Relaxed structures: Fm-3m LiBr(110) on Cmc21 Ag2GeS3(110)

6 cells of LiBr(110) on 3 of Ag2GeS3(110), with [1-1-2] along [1-10]; the film is strained by +2.3% and +2.3% in the plane and −1.1% along its normal. The learned potential PET-MAD placed the film on the substrate, for up to three pairs of terminations. DFT then relaxed up to 6 Å on each side of the interface, with the rest of the substrate held and the rest of the film rigid, and the same atoms of each slab alone.

The interface (48 Ag, 60 Br, 24 Ge, 60 Li and 72 S atoms), relaxed in r2SCAN+rVV10:
264
Lattice="0 6.8199 0 -19.2909 0 0 0 0 56" pbc="T T F"
S -18.244 5.343 7.047
S -11.814 5.343 7.047
S -5.384 5.343 7.047
S -15.384 2.997 7.168
S -8.953 2.997 7.168
S -2.523 2.997 7.168
Ge -16.319 4.814 7.776
Ge -9.889 4.814 7.776
Ge -3.459 4.814 7.776
Ag -13.039 3.343 7.978
Ag -6.608 3.343 7.978
Ag -0.178 3.343 7.978
S -15.291 6.16 9.113
S -8.861 6.16 9.113
S -2.431 6.16 9.113
Ag -16.072 1.787 9.299
Ag -9.642 1.787 9.299
Ag -3.212 1.787 9.299
Ag -19.19 5.963 9.357
Ag -12.759 5.963 9.357
Ag -6.329 5.963 9.357
S -18.588 1.652 9.596
S -12.158 1.652 9.596
S -5.728 1.652 9.596
Ag -16.079 4.986 11.203
Ag -9.649 4.986 11.203
Ag -3.219 4.986 11.203
Ge -19.114 2.712 11.423
Ge -12.684 2.712 11.423
Ge -6.253 2.712 11.423
S -15.029 2.639 11.525
S -8.598 2.639 11.525
S -2.168 2.639 11.525
S -18.575 4.818 11.516
S -12.145 4.818 11.516
S -5.715 4.818 11.516
S -18.231 1.642 13.241
S -11.8 1.642 13.241
S -5.37 1.642 13.241
S -15.361 6.287 13.282
S -8.93 6.287 13.282
S -2.5 6.287 13.282
Ge -15.894 1.574 13.355
Ge -9.464 1.574 13.355
Ge -3.034 1.574 13.355
Ag -12.869 6.16 13.581
Ag -6.439 6.16 13.581
Ag -0.008 6.16 13.581
S -15.361 2.637 15.175
S -8.93 2.637 15.175
S -2.5 2.637 15.175
Ag -12.869 2.433 15.429
Ag -6.439 2.433 15.429
Ag -0.008 2.433 15.429
Ag -16.084 5.096 15.362
Ag -9.654 5.096 15.362
Ag -3.224 5.096 15.362
S -18.576 4.892 15.616
S -12.146 4.892 15.616
S -5.715 4.892 15.616
Ag -16.084 1.369 17.21
Ag -9.654 1.369 17.21
Ag -3.224 1.369 17.21
Ge -19.109 5.955 17.436
Ge -12.679 5.955 17.436
Ge -6.249 5.955 17.436
S -18.576 1.242 17.51
S -12.146 1.242 17.51
S -5.715 1.242 17.51
S -15.016 5.887 17.55
S -8.585 5.887 17.55
S -2.155 5.887 17.55
S -18.231 4.874 19.246
S -11.8 4.874 19.246
S -5.37 4.874 19.246
S -15.361 2.7 19.287
S -8.93 2.7 19.287
S -2.5 2.7 19.287
Ge -15.894 4.806 19.36
Ge -9.464 4.806 19.36
Ge -3.034 4.806 19.36
Ag -12.869 2.572 19.586
Ag -6.439 2.572 19.586
Ag -0.008 2.572 19.586
S -15.361 5.869 21.18
S -8.93 5.869 21.18
S -2.5 5.869 21.18
Ag -16.084 1.508 21.367
Ag -9.654 1.508 21.367
Ag -3.224 1.508 21.367
Ag -12.869 5.666 21.434
Ag -6.439 5.666 21.434
Ag -0.008 5.666 21.434
S -18.576 1.305 21.622
S -12.146 1.305 21.622
S -5.715 1.305 21.622
Ag -16.084 4.602 23.215
Ag -9.654 4.602 23.215
Ag -3.224 4.602 23.215
Ge -19.109 2.368 23.442
Ge -12.679 2.368 23.442
Ge -6.249 2.368 23.442
S -18.576 4.475 23.515
S -12.146 4.475 23.515
S -5.715 4.475 23.515
S -15.016 2.3 23.555
S -8.585 2.3 23.555
S -2.155 2.3 23.555
S -18.193 1.213 25.225
Ge -15.865 1.175 25.337
Ge -2.995 1.164 25.343
S -11.866 1.303 25.284
S -5.334 1.384 25.279
S -15.273 5.898 25.27
S -2.521 5.861 25.33
S -9.033 5.984 25.325
Ge -9.524 1.285 25.374
Ag -6.544 6.018 25.389
Ag -12.771 5.644 25.715
Ag -0.026 5.724 25.663
S -2.248 2.174 27.131
S -15.346 2.208 27.2
S -9.096 2.405 27.201
S -5.765 4.619 27.321
Ag -16.086 4.714 27.304
Ag -3.253 4.471 27.427
Ag -6.655 2.247 27.487
Ag -12.804 2.345 27.452
S -18.571 4.261 27.588
Ag -9.522 4.961 27.591
Ag -19.013 1.688 27.693
S -12.04 4.728 27.937
Ag -2.848 0.25 28.584
Ag -16.341 0.516 28.677
Ag -9.981 0.808 28.936
S -5.257 0.932 29.028
Ge -6.308 5.843 29.035
Ge -0.164 5.199 29.329
Ge -13.105 5.875 29.458
S -15.173 5.189 29.644
S -12.376 1.112 29.712
S -8.409 5.816 29.676
S -18.599 0.35 29.834
S -2.249 5.044 29.81
Br -5.321 4.479 30.839
Li -4.712 2.009 31.124
Br -18.518 3.738 31.26
Li -16.841 5.825 31.479
Li -0.66 1.318 31.653
Br -9.357 2.896 31.794
Br -12.438 5.125 31.816
Li -10.979 0.943 31.916
Li -14.184 3.177 31.887
Br -15.686 1.171 31.983
Li -7.705 5.17 31.966
Br -6.299 0.68 32.377
Br -2.648 2.255 32.91
Li -10.701 4.024 33.625
Li -1.223 4.348 33.579
Br -18.999 6.682 33.643
Li -7.941 1.965 33.692
Br -15.75 4.437 33.723
Li -14.199 6.653 33.745
Br -12.579 1.965 33.767
Br -9.508 6.392 33.76
Li -17.146 2.083 33.858
Li -5.016 6.25 34.029
Br -6.368 4.121 34.072
Br -2.935 5.459 35.434
Li -1.286 0.836 35.511
Br -19.037 3.19 35.507
Li -17.396 5.479 35.595
Li -11.024 0.772 35.66
Br -15.827 0.913 35.735
Br -9.471 3.04 35.734
Li -14.138 3.219 35.687
Li -7.916 5.349 35.704
Br -12.65 5.416 35.676
Li -4.785 3.056 35.766
Br -6.172 0.815 35.885
Li -17.448 1.999 37.58
Br -12.626 1.999 37.58
Li -7.803 1.999 37.58
Br -2.98 1.999 37.58
Br -15.841 4.272 37.58
Li -11.018 4.272 37.58
Br -6.195 4.272 37.58
Li -1.373 4.272 37.58
Br -19.056 6.545 37.58
Li -14.233 6.545 37.58
Br -9.411 6.545 37.58
Li -4.588 6.545 37.58
Br -15.841 0.862 39.483
Li -11.018 0.862 39.483
Br -6.195 0.862 39.483
Li -1.373 0.862 39.483
Br -19.056 3.136 39.483
Li -14.233 3.136 39.483
Br -9.411 3.136 39.483
Li -4.588 3.136 39.483
Li -17.448 5.409 39.483
Br -12.626 5.409 39.483
Li -7.803 5.409 39.483
Br -2.98 5.409 39.483
Li -17.448 1.999 41.386
Br -12.626 1.999 41.386
Li -7.803 1.999 41.386
Br -2.98 1.999 41.386
Br -15.841 4.272 41.386
Li -11.018 4.272 41.386
Br -6.195 4.272 41.386
Li -1.373 4.272 41.386
Br -19.056 6.545 41.386
Li -14.233 6.545 41.386
Br -9.411 6.545 41.386
Li -4.588 6.545 41.386
Br -15.841 0.862 43.29
Li -11.018 0.862 43.29
Br -6.195 0.862 43.29
Li -1.373 0.862 43.29
Br -19.056 3.136 43.29
Li -14.233 3.136 43.29
Br -9.411 3.136 43.29
Li -4.588 3.136 43.29
Li -17.448 5.409 43.29
Br -12.626 5.409 43.29
Li -7.803 5.409 43.29
Br -2.98 5.409 43.29
Li -17.458 1.997 45.086
Li -7.812 1.997 45.086
Li -11.027 4.27 45.086
Li -1.382 4.27 45.086
Li -14.242 6.543 45.086
Li -4.597 6.543 45.086
Br -12.63 1.995 45.169
Br -2.985 1.995 45.169
Br -15.845 4.268 45.169
Br -6.2 4.268 45.169
Br -19.061 6.541 45.169
Br -9.415 6.541 45.169
Br -15.846 0.86 47.047
Br -6.201 0.86 47.047
Br -19.062 3.133 47.047
Br -9.416 3.133 47.047
Br -12.631 5.406 47.047
Br -2.986 5.406 47.047
Li -11.018 0.865 47.271
Li -1.373 0.865 47.271
Li -14.234 3.138 47.271
Li -4.588 3.138 47.271
Li -17.449 5.412 47.271
Li -7.803 5.412 47.271
Li -17.446 2.011 48.624
Li -7.8 2.011 48.624
Li -11.016 4.285 48.624
Li -1.37 4.285 48.624
Li -14.231 6.558 48.624
Li -4.585 6.558 48.624
Br -12.626 2.003 48.992
Br -2.98 2.003 48.992
Br -15.841 4.276 48.992
Br -6.195 4.276 48.992
Br -19.056 6.549 48.992
Br -9.411 6.549 48.992

The strained slab of Fm-3m LiBr(110) alone (60 Br and 60 Li atoms), relaxed in r2SCAN+rVV10:
120
Lattice="0 6.8199 0 -19.2909 0 0 0 0 30.24" pbc="T T F"
Br -15.938 0.668 6.542
Br -6.204 0.822 6.576
Br -19.091 3.044 6.589
Br -9.399 3.152 6.602
Br -2.975 5.383 6.59
Br -12.532 5.518 6.59
Li -1.285 0.926 6.976
Li -10.912 1.003 6.976
Li -4.47 3.274 6.968
Li -13.951 3.539 7.007
Li -17.407 5.423 6.962
Li -7.697 5.546 6.973
Li -17.408 1.909 8.258
Li -7.765 2.007 8.292
Li -1.352 4.24 8.315
Li -4.575 6.549 8.311
Li -14.259 6.633 8.283
Li -10.929 4.319 8.376
Br -12.642 2.019 8.502
Br -2.995 1.964 8.533
Br -15.842 4.179 8.508
Br -6.191 4.247 8.529
Br -19.073 6.473 8.551
Br -9.387 6.56 8.55
Br -15.832 0.817 10.396
Br -6.184 0.838 10.412
Br -19.053 3.097 10.419
Br -9.411 3.127 10.409
Br -12.617 5.401 10.395
Br -2.98 5.378 10.417
Li -1.359 0.84 10.504
Li -11.005 0.854 10.489
Li -14.242 3.126 10.478
Li -4.555 3.131 10.491
Li -17.454 5.376 10.48
Li -7.768 5.423 10.51
Li -17.438 1.973 12.286
Br -12.615 1.973 12.286
Li -7.792 1.973 12.286
Br -2.969 1.973 12.286
Br -15.83 4.246 12.286
Li -11.007 4.246 12.286
Br -6.184 4.246 12.286
Li -1.362 4.246 12.286
Br -19.045 6.519 12.286
Li -14.222 6.519 12.286
Br -9.4 6.519 12.286
Li -4.577 6.519 12.286
Br -15.83 0.836 14.19
Li -11.007 0.836 14.19
Br -6.184 0.836 14.19
Li -1.362 0.836 14.19
Br -19.045 3.11 14.19
Li -14.222 3.11 14.19
Br -9.4 3.11 14.19
Li -4.577 3.11 14.19
Li -17.438 5.383 14.19
Br -12.615 5.383 14.19
Li -7.792 5.383 14.19
Br -2.969 5.383 14.19
Li -17.438 1.973 16.093
Br -12.615 1.973 16.093
Li -7.792 1.973 16.093
Br -2.969 1.973 16.093
Br -15.83 4.246 16.093
Li -11.007 4.246 16.093
Br -6.184 4.246 16.093
Li -1.362 4.246 16.093
Br -19.045 6.519 16.093
Li -14.222 6.519 16.093
Br -9.4 6.519 16.093
Li -4.577 6.519 16.093
Br -15.83 0.836 17.996
Li -11.007 0.836 17.996
Br -6.184 0.836 17.996
Li -1.362 0.836 17.996
Br -19.045 3.11 17.996
Li -14.222 3.11 17.996
Br -9.4 3.11 17.996
Li -4.577 3.11 17.996
Li -17.438 5.383 17.996
Br -12.615 5.383 17.996
Li -7.792 5.383 17.996
Br -2.969 5.383 17.996
Li -17.447 1.971 19.792
Li -7.801 1.971 19.792
Li -11.016 4.244 19.792
Li -1.371 4.244 19.792
Li -14.232 6.517 19.792
Li -4.586 6.517 19.792
Br -12.619 1.968 19.875
Br -2.974 1.968 19.875
Br -15.834 4.242 19.875
Br -6.189 4.242 19.875
Br -19.049 6.515 19.875
Br -9.404 6.515 19.875
Br -15.835 0.834 21.754
Br -6.19 0.834 21.754
Br -19.051 3.107 21.754
Br -9.405 3.107 21.754
Br -12.62 5.38 21.754
Br -2.975 5.38 21.754
Li -11.007 0.839 21.977
Li -1.362 0.839 21.977
Li -14.223 3.112 21.977
Li -4.577 3.112 21.977
Li -17.438 5.386 21.977
Li -7.792 5.386 21.977
Li -17.435 1.985 23.331
Li -7.789 1.985 23.331
Li -11.005 4.258 23.331
Li -1.359 4.258 23.331
Li -14.22 6.532 23.331
Li -4.574 6.532 23.331
Br -12.615 1.976 23.698
Br -2.969 1.976 23.698
Br -15.83 4.25 23.698
Br -6.184 4.25 23.698
Br -19.045 6.523 23.698
Br -9.399 6.523 23.698
